Relaxed structures: SrGa2Se2Te2

One point defect at a time was put into SrGa2Se2Te2: Ga vacancy; Sr-on-Te antisite. The perfect cell has 28 atoms. Its lattice was held, and the atoms relaxed.

SrGa2Se2Te2 (Cccm), relaxed in PBEsol:
{"group": "Cccm", "cell": {"a": 6.5, "b": 11.203, "c": 11.26}, "sites": [["Ga", "8l", 0.0116, 0.2637, 0.5], ["Se", "8l", 0.2254, 0.0829, 0.5], ["Sr", "4a", 0, 0, 0.25], ["Te", "8k", 0.25, 0.25, 0.1777]]}

A neutral Ga vacancy in SrGa2Se2Te2 (Cccm), 28-atom cell, spin-polarized, relaxed in PBEsol:
27
Lattice="6.5004 0 0 0 -11.2025 0 -3.2502 -5.6013 -11.2604" pbc="T T T"
Te -1.537 -8.375 -9.877
Te 1.645 -14.012 -9.238
Sr 0.01 -11.18 -8.555
Sr 3.292 -5.631 -8.593
Te 1.644 -8.4 -7.723
Te -1.605 -14.006 -7.576
Se -1.436 -10.265 -5.736
Ga 3.338 -8.566 -5.705
Ga -0.049 -8.242 -5.7
Se 4.727 -6.542 -5.746
Ga 3.201 -13.843 -5.56
Ga 0.088 -2.964 -5.555
Se 1.477 -12.144 -5.514
Se 1.814 -4.663 -5.524
Te 1.645 -8.404 -3.685
Te 4.895 -2.798 -3.538
Sr 0.042 -11.232 -2.667
Sr 3.261 -5.579 -2.705
Te 4.895 -8.411 -2.023
Te 1.713 -2.774 -1.383
Se 1.515 -10.258 0
Ga 3.197 -8.521 0
Ga 0.087 -8.249 0
Se 1.776 -6.509 0
Se 4.826 -4.998 0
Ga 5.786 -2.894 0
Se 4.93 -0.739 0

A neutral Sr-on-Te antisite in SrGa2Se2Te2 (Cccm), 28-atom cell, relaxed in PBEsol:
28
Lattice="6.5004 0 0 0 -11.2025 0 -3.2502 -5.6013 -11.2604" pbc="T T T"
Se 1.624 -10.424 -11.234
Ga 0.182 -8.42 -11.226
Se 1.86 -6.66 -11.173
Se -1.785 -15.994 -11.144
Ga -0.113 -14.248 -11.075
Ga 3.262 -14.013 -11.099
Se -1.567 -12.251 -10.842
Te -1.552 -8.654 -9.208
Te 1.585 -14.237 -9.037
Sr 2.869 -11.195 -8.451
Sr 3.407 -5.733 -8.347
Sr -0.502 -12.054 -7.749
Te 1.577 -8.384 -7.57
Ga 3.575 -13.699 -6.175
Ga 0.208 -3.261 -6.034
Se 1.603 -12.034 -5.697
Se 2.243 -4.655 -5.69
Se 4.85 -6.566 -5.62
Se 4.866 -10.291 -5.479
Ga -0.083 -8.384 -5.536
Ga 3.27 -8.449 -5.54
Te 5.057 -2.784 -3.822
Te 1.602 -8.327 -3.511
Sr 3.533 -5.511 -2.958
Sr 0.099 -11.308 -2.884
Te 1.789 -2.861 -2.009
Te 4.813 -8.477 -1.844
Ga 0.049 -3.031 -0.061
